Relaxed structures from a DFT study of Ta in place of Hf paired with N in place of O at the 180° domain wall on (010) in polar orthorhombic (Pca21) HfO2

They can include metastable forms and reference structures, such as a clean host or a free molecule. Learned potentials proposed many of the starting structures, and made any amorphous part.

The defect with the wall at one place (Hf71NO143Ta), relaxed in r2SCAN+rVV10:
216
Lattice="5.0433 5.2312 0 -5.0433 5.2312 0 -0.0006 0.0002 45.3435" pbc="T T T"
O -1.31 1.559 0.01
O 1.228 3.774 0.023
O -3.827 6.307 -0.004
O 1.217 6.307 -0.004
O -1.31 6.79 0.01
O 1.228 9.005 0.023
Hf 0.041 2.522 1.217
Hf -2.493 5.32 1.211
Hf 2.55 5.32 1.211
Hf 0.04 7.754 1.217
O 1.758 1.877 2.242
O -0.759 5.942 2.236
O 4.284 5.942 2.236
O 1.758 7.109 2.242
O -0.829 3.358 2.836
O -3.347 4.463 2.835
O 1.696 4.463 2.835
O -0.829 8.589 2.836
Hf -2.561 2.754 3.886
Hf 2.482 2.754 3.886
Hf -0.04 5.067 3.881
Hf -0.04 10.298 3.881
O -1.287 1.397 4.875
O -3.808 6.417 4.875
O 1.235 6.417 4.875
O -1.287 6.628 4.875
O 1.237 3.809 5.25
O -1.283 4.004 5.249
O 3.76 4.004 5.249
O 1.237 9.04 5.25
Hf -0.024 2.432 6.229
Hf -2.547 5.375 6.231
Hf 2.497 5.376 6.232
Hf -0.024 7.663 6.23
O 1.798 1.902 7.22
O -0.723 5.902 7.219
O 4.321 5.902 7.219
O 1.798 7.133 7.22
O -0.727 3.284 7.932
O -3.247 4.515 7.932
O 1.796 4.515 7.932
O -0.727 8.515 7.932
Hf -2.55 2.758 8.915
Hf 2.492 2.758 8.914
Hf -0.03 5.037 8.912
Hf -0.03 10.268 8.912
O -1.29 1.364 9.885
O -3.81 6.426 9.885
O 1.233 6.426 9.885
O -1.29 6.595 9.884
O 1.235 3.81 10.287
O -1.285 3.979 10.288
O 3.758 3.979 10.287
O 1.235 9.041 10.287
Hf -0.027 2.415 11.248
Hf -2.55 5.369 11.249
Hf 2.493 5.369 11.249
Hf -0.028 7.646 11.246
O 1.803 1.893 12.236
O -0.718 5.886 12.234
O 4.325 5.887 12.235
O 1.801 7.123 12.236
O -0.715 3.267 12.957
O -3.236 4.506 12.956
O 1.809 4.508 12.957
O -0.716 8.498 12.956
Hf -2.545 2.746 13.933
Hf 2.5 2.746 13.936
Hf -0.024 5.025 13.931
Hf -0.026 10.253 13.931
O -1.285 1.351 14.909
O -3.808 6.41 14.903
O 1.237 6.412 14.909
O -1.284 6.584 14.907
O 1.239 3.795 15.305
O -1.28 3.969 15.305
O 3.763 3.972 15.31
O 1.239 9.024 15.302
Hf -0.026 2.405 16.262
Hf -2.55 5.351 16.268
Hf 2.493 5.358 16.275
Hf -0.021 7.636 16.273
O 1.788 1.869 17.254
O -0.742 5.888 17.272
O 4.298 5.896 17.289
O 1.79 7.103 17.275
O -0.716 3.255 17.963
O -3.243 4.478 17.96
O 1.8 4.485 17.966
O -0.723 8.498 17.967
Hf 2.507 2.726 18.935
Hf -0.021 5.014 18.948
Hf -0.004 10.246 18.949
Hf -2.505 2.726 18.967
O -3.778 6.387 19.925
O 1.252 6.373 19.948
O -1.273 6.614 19.978
O -1.261 1.367 20.064
O 1.235 3.724 20.292
O -1.285 4.026 20.281
O 3.768 4.01 20.313
O 1.24 8.969 20.289
Hf 2.456 5.309 21.294
Hf -2.58 5.355 21.297
Hf -0.028 7.652 21.312
Hf 0.007 2.417 21.39
O -0.981 6.028 22.447
O 1.532 6.872 22.444
N 1.396 1.477 22.614
O 3.948 5.958 22.644
O -3.4 4.216 22.817
O 1.612 4.263 22.797
O -0.905 3.333 22.899
O -0.796 8.595 22.911
Ta -4.792 5.136 23.796
Hf 0.069 5.078 23.899
Hf -2.49 7.875 23.895
Hf 2.547 7.803 23.981
O 3.853 4.338 25.102
O 1.129 6.332 25.128
O 1.241 8.91 25.13
O 1.278 3.638 25.168
O -1.291 4.225 25.152
O -4.023 6.245 25.216
O -1.465 6.792 25.311
O -1.484 1.617 25.445
Hf -0.127 2.798 26.434
Hf -2.628 5.171 26.416
Hf 2.452 5.201 26.364
Hf -0.151 8.027 26.384
O 3.203 3.44 27.402
O -4.361 4.543 27.424
O 0.68 4.576 27.396
O -1.827 3.462 27.466
O 0.755 1.912 28.007
O 3.245 6.041 28.048
O -1.788 6.063 28.026
O 0.741 7.157 27.986
Hf -0.043 5.442 29.044
Hf -0.046 0.209 29.06
Hf 2.47 7.747 29.068
Hf -2.558 7.761 29.061
O 1.204 3.877 30.044
O -1.313 4.093 30.062
O 3.728 4.085 30.052
O 1.203 9.106 30.057
O 1.205 1.273 30.419
O -1.319 1.465 30.438
O 1.198 6.497 30.416
O -1.32 6.701 30.426
Hf -0.055 2.84 31.408
Hf -2.578 5.127 31.406
Hf 2.464 5.126 31.407
Hf -0.057 8.066 31.412
O -1.877 3.366 32.401
O 3.164 3.365 32.397
O -4.399 4.595 32.397
O 0.648 4.595 32.397
O 0.648 1.977 33.108
O -1.87 5.979 33.107
O 3.168 5.976 33.11
O 0.65 7.207 33.108
Hf -0.05 0.22 34.091
Hf -0.048 5.45 34.092
Hf -2.57 7.73 34.09
Hf 2.474 7.73 34.091
O 1.212 3.887 35.064
O -1.308 4.059 35.065
O 3.734 4.058 35.064
O 1.212 9.118 35.063
O 1.21 1.27 35.463
O -1.313 1.443 35.465
O 1.209 6.501 35.464
O -1.313 6.674 35.464
Hf -0.047 2.829 36.428
Hf -2.57 5.11 36.426
Hf 2.474 5.109 36.426
Hf -0.047 8.06 36.428
O -1.87 3.354 37.419
O 3.173 3.354 37.419
O -4.391 4.58 37.419
O 0.653 4.58 37.42
O 0.643 1.966 38.13
O -1.877 5.964 38.13
O 3.166 5.964 38.13
O 0.643 7.197 38.13
Hf -0.056 0.204 39.111
Hf -0.056 5.435 39.111
Hf -2.576 7.722 39.109
Hf 2.467 7.722 39.109
O 1.208 3.862 40.103
O -1.313 4.058 40.102
O 3.73 4.058 40.102
O 1.208 9.094 40.103
O -1.319 1.452 40.475
O -3.839 6.468 40.475
O 1.204 6.468 40.475
O -1.319 6.683 40.475
Hf -0.039 2.8 41.46
Hf -2.562 5.113 41.454
Hf 2.482 5.113 41.454
Hf -0.039 8.031 41.46
O -1.767 3.411 42.52
O 3.276 3.41 42.52
O -4.286 4.503 42.519
O 0.757 4.503 42.519
O 0.674 1.924 43.113
O -1.843 5.991 43.106
O 3.2 5.992 43.106
O 0.674 7.155 43.113
Hf 2.406 2.547 44.128
Hf -0.129 5.344 44.121
Hf 4.915 5.344 44.121
Hf 2.406 7.778 44.128
O -1.299 4.092 45.335
O 3.744 4.092 45.335

The defect with the wall at one place (Hf71NO143Ta), relaxed in r2SCAN+rVV10:
216
Lattice="5.0433 5.2312 0 -5.0433 5.2312 0 -0.0006 0.0002 45.3435" pbc="T T T"
O -1.296 1.548 0.003
O 1.215 3.763 -0.002
O -1.305 4.081 0.003
O 3.738 4.081 0.003
O -3.819 6.296 0.004
O 1.225 6.296 0.005
O -1.296 6.779 0.003
O 1.215 8.994 -0.002
Hf 0.037 2.526 1.224
Hf -2.482 5.322 1.225
Hf 2.561 5.322 1.225
Hf 0.037 7.757 1.224
O 1.761 1.891 2.241
O -0.761 5.96 2.242
O 4.282 5.96 2.242
O 1.761 7.122 2.241
O -0.839 3.379 2.83
O -3.361 4.472 2.83
O 1.682 4.472 2.831
O -0.839 8.611 2.83
Hf -2.566 2.769 3.892
Hf 2.477 2.769 3.892
Hf -0.044 5.082 3.893
Hf -0.044 10.313 3.893
O -1.288 1.418 4.875
O -3.81 6.434 4.875
O 1.234 6.434 4.875
O -1.288 6.649 4.875
O 1.23 3.828 5.248
O -1.292 4.024 5.248
O 3.751 4.024 5.248
O 1.23 9.059 5.248
Hf -0.03 2.455 6.24
Hf -2.551 5.398 6.24
Hf 2.492 5.398 6.24
Hf -0.03 7.686 6.241
O 1.793 1.928 7.22
O -0.729 5.926 7.22
O 4.314 5.926 7.22
O 1.793 7.159 7.22
O -0.738 3.313 7.932
O -3.26 4.541 7.932
O 1.783 4.541 7.932
O -0.738 8.545 7.932
Hf -2.562 2.788 8.923
Hf 2.481 2.788 8.923
Hf -0.041 5.067 8.924
Hf -0.04 10.298 8.924
O -1.298 1.397 9.885
O -3.819 6.459 9.885
O 1.224 6.459 9.885
O -1.298 6.628 9.884
O 1.221 3.845 10.288
O -1.301 4.011 10.288
O 3.743 4.011 10.288
O 1.221 9.075 10.288
Hf -0.039 2.451 11.259
Hf -2.561 5.406 11.258
Hf 2.482 5.406 11.258
Hf -0.04 7.682 11.258
O 1.795 1.935 12.235
O -0.727 5.922 12.233
O 4.315 5.923 12.235
O 1.793 7.165 12.235
O -0.73 3.309 12.959
O -3.253 4.548 12.958
O 1.792 4.55 12.96
O -0.732 8.54 12.959
Hf -2.564 2.791 13.942
Hf 2.48 2.792 13.945
Hf -0.042 5.069 13.944
Hf -0.044 10.296 13.943
O -1.301 1.395 14.904
O -3.824 6.461 14.899
O 1.221 6.464 14.906
O -1.3 6.628 14.9
O 1.218 3.85 15.31
O -1.304 4.01 15.308
O 3.74 4.011 15.314
O 1.218 9.077 15.307
Hf -0.042 2.451 16.27
Hf -2.567 5.406 16.274
Hf 2.478 5.413 16.281
Hf -0.039 7.682 16.281
O 1.803 1.942 17.236
O -0.733 5.92 17.242
O 4.312 5.927 17.26
O 1.795 7.168 17.264
O -0.727 3.302 17.975
O -3.26 4.54 17.973
O 1.793 4.552 17.983
O -0.737 8.535 17.987
Hf -2.549 2.804 18.983
Hf 2.467 2.79 18.954
Hf -0.059 5.068 18.955
Hf -0.05 10.291 18.961
O -3.833 6.47 19.855
O 1.204 6.483 19.922
O -1.304 6.628 19.91
O -1.304 1.377 19.982
O 1.206 3.877 20.32
O -1.304 4.029 20.301
O 1.208 9.091 20.34
O 3.732 4.01 20.357
Hf 0.011 2.458 21.317
Hf 2.442 5.404 21.272
Hf -2.582 5.46 21.297
Hf -0.059 7.685 21.276
N 1.786 1.927 22.263
O -0.706 5.934 22.281
O 1.784 7.167 22.27
O 4.288 5.886 22.392
O -0.789 3.338 22.97
O -3.343 4.546 23.023
O 1.792 4.579 23.001
O -0.652 8.576 23.042
Hf 2.502 2.77 23.895
Hf -2.559 2.769 23.958
Hf -0.022 5.062 23.964
Ta -0.015 10.303 23.96
O -1.27 1.4 24.929
O -3.862 6.348 24.972
O 1.23 6.428 24.971
O -1.31 6.653 24.974
O 1.26 3.777 25.325
O -1.282 4.025 25.336
O 3.834 4.13 25.289
O 1.232 9.032 25.32
Hf -0.042 2.463 26.318
Hf -2.558 5.362 26.327
Hf 2.476 5.374 26.319
Hf -0.044 7.69 26.313
O 1.675 1.84 27.368
O -0.845 5.995 27.385
O 4.178 6.011 27.39
O 1.671 7.079 27.372
O -0.802 8.591 27.926
O -0.778 3.345 27.957
O -3.305 4.488 27.958
O 1.736 4.494 27.953
Hf -2.49 2.693 28.985
Hf 2.546 2.698 28.978
Hf 0.025 5.137 28.989
Hf 0.025 10.37 28.982
O -1.304 1.46 30.205
O 1.21 3.673 30.197
O -1.315 4.158 30.199
O 3.732 4.156 30.19
O -3.825 6.371 30.192
O 1.22 6.37 30.198
O -1.302 6.696 30.189
O 1.208 8.902 30.195
Hf -0.125 2.702 31.421
Hf -2.651 5.133 31.418
Hf 2.4 5.132 31.417
Hf -0.126 7.928 31.417
O -1.847 3.338 32.438
O 3.196 3.337 32.434
O 0.676 4.498 32.436
O 0.672 9.729 32.434
O 0.753 1.846 33.023
O -1.769 5.988 33.02
O 3.272 5.987 33.026
O 0.751 7.08 33.025
Hf -0.045 0.144 34.086
Hf -0.044 5.376 34.085
Hf -2.565 7.691 34.085
Hf 2.477 7.69 34.087
O 1.2 3.808 35.071
O -1.322 4.027 35.072
O 3.721 4.027 35.071
O 1.199 9.04 35.071
O -1.318 1.402 35.442
O -3.839 6.433 35.44
O 1.203 6.433 35.442
O -1.318 6.634 35.44
Hf -0.057 2.772 36.435
Hf -2.579 5.064 36.435
Hf 2.464 5.064 36.435
Hf -0.058 8.003 36.435
O -1.87 3.308 37.422
O 3.173 3.308 37.422
O 0.651 4.528 37.422
O 0.651 9.759 37.422
O 0.654 1.912 38.12
O -1.868 5.925 38.12
O 3.175 5.925 38.121
O 0.654 7.143 38.121
Hf -0.056 0.157 39.115
Hf -0.055 5.388 39.116
Hf -2.577 7.68 39.116
Hf 2.466 7.68 39.116
O 1.202 3.818 40.102
O -1.319 4.02 40.102
O 3.724 4.02 40.102
O 1.202 9.049 40.102
O -1.316 1.412 40.472
O -3.838 6.426 40.472
O 1.205 6.426 40.472
O -1.316 6.643 40.472
Hf -0.042 2.762 41.465
Hf -2.563 5.077 41.466
Hf 2.48 5.077 41.466
Hf -0.042 7.993 41.465
O -1.771 3.37 42.517
O -4.293 4.469 42.517
O 0.75 4.469 42.517
O -1.771 8.601 42.517
O 0.683 1.885 43.108
O -1.839 5.954 43.109
O 3.204 5.954 43.109
O 0.683 7.116 43.108
Hf 2.405 2.523 44.134
Hf -0.115 5.319 44.135
Hf 4.928 5.319 44.135
Hf 2.405 7.754 44.134
